Relaxed crystal structures

Mo4C (P-3m1), relaxed in r2SCAN:
{"group": "P-3m1", "cell": {"a": 2.977, "c": 9.072}, "sites": [["Mo", "2d", "1/3", "2/3", 0.1328], ["Mo", "2d", "1/3", "2/3", 0.617], ["C", "1a", 0, 0, 0]]}

Mo4C (P21/c), relaxed in r2SCAN:
{"group": "P2_1/c", "cell": {"a": 9.665, "b": 4.673, "c": 6.135, "beta": 90.47}, "sites": [["Mo", "4e", 0.0428, 0.2623, 0.1177], ["Mo", "4e", 0.244, 0.7575, 0.1243], ["Mo", "4e", 0.2901, 0.218, 0.3753], ["Mo", "4e", 0.5051, 0.264, 0.6244], ["C", "4e", 0.1341, -0.0197, 0.8734]]}

Mo4C (P4/nmm), relaxed in r2SCAN:
{"group": "P4/nmm", "origin": 2, "cell": {"a": 3.106, "c": 14.04}, "sites": [["Mo", "2c", 0.25, 0.25, 0.0856], ["Mo", "2c", 0.25, 0.25, 0.7809], ["Mo", "2c", 0.25, 0.25, 0.3299], ["Mo", "2c", 0.25, 0.25, 0.5561], ["C", "2c", 0.25, 0.25, 0.9299]]}

Mo4C (P4/mmm), relaxed in r2SCAN:
{"group": "P4/mmm", "cell": {"a": 3.107, "c": 7.177}, "sites": [["Mo", "1a", 0, 0, 0], ["Mo", "1b", 0, 0, 0.5], ["Mo", "2h", 0.5, 0.5, 0.2851], ["C", "1c", 0.5, 0.5, 0]]}

Mo4C (P21/c), relaxed in r2SCAN:
{"group": "P2_1/c", "cell": {"a": 38.7, "b": 4.609, "c": 6.169, "beta": 89.93}, "sites": [["Mo", "4e", 0.0109, 0.2548, 0.122], ["Mo", "4e", 0.0568, 0.7447, 0.1208], ["Mo", "4e", 0.0785, 0.245, 0.3771], ["Mo", "4e", 0.1246, 0.756, 0.3779], ["Mo", "4e", 0.1459, 0.2471, 0.6221], ["Mo", "4e", 0.1917, 0.7574, 0.6204], ["Mo", "4e", 0.2138, 0.2587, 0.8807], ["Mo", "4e", 0.2646, 0.7528, 0.8776], ["Mo", "4e", 0.2754, 0.2783, 0.1283], ["Mo", "4e", 0.3284, 0.7584, 0.1255], ["Mo", "4e", 0.3294, 0.2488, 0.3763], ["Mo", "4e", 0.3855, 0.7492, 0.3762], ["Mo", "4e", 0.386, 0.2486, 0.6262], ["Mo", "4e", 0.4429, 0.7492, 0.6253], ["Mo", "4e", 0.4429, 0.2499, 0.8754], ["Mo", "4e", 0.5001, 0.2497, 0.1249], ["C", "4e", 0.0338, -0.0006, 0.8774], ["C", "4e", 0.1014, -0.0008, 0.121], ["C", "4e", 0.1692, 0.0014, 0.8766], ["C", "4e", 0.2366, -0.0245, 0.126]]}

Mo4C (Pmn21), relaxed in r2SCAN:
{"group": "Pmn2_1", "cell": {"a": 3.081, "b": 77.578, "c": 4.595}, "sites": [["Mo", "2a", 0, 0.9935, 0.0184], ["Mo", "2a", 0, 0.0404, 0.5005], ["Mo", "2a", 0, 0.9726, 0.5006], ["Mo", "2a", 0, 0.0613, 0.0183], ["Mo", "2a", 0, 0.9257, 0.0182], ["Mo", "2a", 0, 0.1082, 0.5001], ["Mo", "2a", 0, 0.9048, 0.5004], ["Mo", "2a", 0, 0.1291, 0.0185], ["Mo", "2a", 0, 0.8579, 0.0179], ["Mo", "2a", 0, 0.176, 0.5], ["Mo", "2a", 0, 0.837, 0.5002], ["Mo", "2a", 0, 0.197, 0.0173], ["Mo", "2a", 0, 0.79, 0.0206], ["Mo", "2a", 0, 0.2433, 0.5061], ["Mo", "2a", 0, 0.7688, 0.5021], ["Mo", "2a", 0, 0.2697, -0.0368], ["Mo", "2a", 0, 0.7269, 0.9382], ["Mo", "2a", 0, 0.3005, 0.4464], ["Mo", "2a", 0, 0.6997, 0.441], ["Mo", "2a", 0, 0.3288, -0.0553], ["Mo", "2a", 0, 0.6711, -0.0583], ["Mo", "2a", 0, 0.3574, 0.444], ["Mo", "2a", 0, 0.6426, 0.4426], ["Mo", "2a", 0, 0.3859, -0.0563], ["Mo", "2a", 0, 0.6141, -0.0573], ["Mo", "2a", 0, 0.4144, 0.4433], ["Mo", "2a", 0, 0.5855, 0.4428], ["Mo", "2a", 0, 0.443, -0.0568], ["Mo", "2a", 0, 0.557, -0.0569], ["Mo", "2a", 0, 0.4715, 0.4433], ["Mo", "2a", 0, 0.5285, 0.4433], ["Mo", "2a", 0, 0.5, -0.0566], ["C", "2a", 0, 0.017, 0.2594], ["C", "2a", 0, 0.9491, 0.2596], ["C", "2a", 0, 0.0848, 0.2593], ["C", "2a", 0, 0.8813, 0.2593], ["C", "2a", 0, 0.1526, 0.2591], ["C", "2a", 0, 0.8135, 0.2597], ["C", "2a", 0, 0.2203, 0.2564], ["C", "2a", 0, 0.7458, 0.2679]]}

Mo4C (P21), relaxed in r2SCAN:
{"group": "P2_1", "cell": {"a": 5.242, "b": 4.605, "c": 45.59, "beta": 91.77}, "sites": [["Mo", "2a", 0.0996, -0.0016, 0.0167], ["Mo", "2a", 0.4094, 0.4796, 0.0167], ["Mo", "2a", 0.6085, -0.0204, 0.0501], ["Mo", "2a", 0.9183, 0.4986, 0.0501], ["Mo", "2a", 0.1177, -0.0011, 0.0835], ["Mo", "2a", 0.4268, 0.4792, 0.0834], ["Mo", "2a", 0.6273, -0.0212, 0.1169], ["Mo", "2a", 0.9361, 0.4992, 0.1169], ["Mo", "2a", 0.1358, -0.0006, 0.1503], ["Mo", "2a", 0.4452, 0.4787, 0.1503], ["Mo", "2a", 0.6442, -0.0215, 0.1839], ["Mo", "2a", 0.9515, 0.5, 0.1835], ["Mo", "2a", 0.1455, -0.0042, 0.2165], ["Mo", "2a", 0.4636, 0.4769, 0.2171], ["Mo", "2a", 0.6567, -0.0251, 0.2479], ["Mo", "2a", 0.9612, 0.5064, 0.2544], ["Mo", "2a", 0.193, 0.0344, 0.2787], ["Mo", "2a", 0.4836, 0.5048, 0.2873], ["Mo", "2a", 0.7594, 0.0146, 0.3047], ["Mo", "2a", 0.0332, 0.5226, 0.3185], ["Mo", "2a", 0.3179, 0.0161, 0.3339], ["Mo", "2a", 0.5895, 0.5163, 0.3475], ["Mo", "2a", 0.8695, 0.0178, 0.3624], ["Mo", "2a", 0.145, 0.5161, 0.3765], ["Mo", "2a", 0.4229, 0.0169, 0.3914], ["Mo", "2a", 0.699, 0.5173, 0.4056], ["Mo", "2a", 0.9766, 0.0172, 0.4202], ["Mo", "2a", 0.2531, 0.5168, 0.4348], ["Mo", "2a", 0.5308, 0.0168, 0.4492], ["Mo", "2a", 0.8073, 0.5171, 0.4637], ["Mo", "2a", 0.0847, 0.0171, 0.4783], ["Mo", "2a", 0.3612, 0.517, 0.4927], ["C", "2a", 0.7545, 0.239, 0.0167], ["C", "2a", 0.2634, 0.7391, 0.0501], ["C", "2a", 0.7726, 0.2394, 0.0835], ["C", "2a", 0.2818, 0.7394, 0.1169], ["C", "2a", 0.7902, 0.2377, 0.1503], ["C", "2a", 0.2988, 0.736, 0.1835], ["C", "2a", 0.8141, 0.2567, 0.2177], ["C", "2a", 0.3139, 0.7223, 0.2498]]}

Mo4C (P2/m), relaxed in r2SCAN:
{"group": "P2/m", "cell": {"a": 5.106, "b": 2.912, "c": 4.671, "beta": 90.49}, "sites": [["C", "1a", 0, 0, 0], ["Mo", "2m", 0.3486, 0, 0.2509], ["Mo", "2n", 0.1609, 0.5, 0.7346]]}

Mo4C (Pmn21), relaxed in r2SCAN:
{"group": "Pmn2_1", "cell": {"a": 3.077, "b": 19.435, "c": 4.615}, "sites": [["Mo", "2a", 0, 0.9741, 0.018], ["Mo", "2a", 0, 0.1588, 0.5047], ["Mo", "2a", 0, 0.8897, 0.5006], ["Mo", "2a", 0, 0.2634, 0.9643], ["Mo", "2a", 0, 0.7218, 0.94], ["Mo", "2a", 0, 0.3869, 0.4462], ["Mo", "2a", 0, 0.6142, 0.4426], ["Mo", "2a", 0, 0.4991, 0.9439], ["C", "2a", 0, 0.0671, 0.2554], ["C", "2a", 0, 0.7978, 0.2667]]}

Mo4C (P21), relaxed in r2SCAN:
{"group": "P2_1", "cell": {"a": 5.225, "b": 4.646, "c": 11.446, "beta": 85.37}, "sites": [["Mo", "2a", 0.0772, 0.996, 0.0639], ["Mo", "2a", 0.393, 0.4745, 0.0662], ["Mo", "2a", 0.5559, 0.9721, 0.1885], ["Mo", "2a", 0.8541, 0.5072, 0.2138], ["Mo", "2a", 0.0628, 0.0318, 0.3123], ["Mo", "2a", 0.3432, 0.5035, 0.3458], ["Mo", "2a", 0.604, 0.0158, 0.4168], ["Mo", "2a", 0.8624, 0.52, 0.4673], ["C", "2a", 0.7425, 0.2526, 0.0693], ["C", "2a", 0.2112, 0.7209, 0.1965]]}
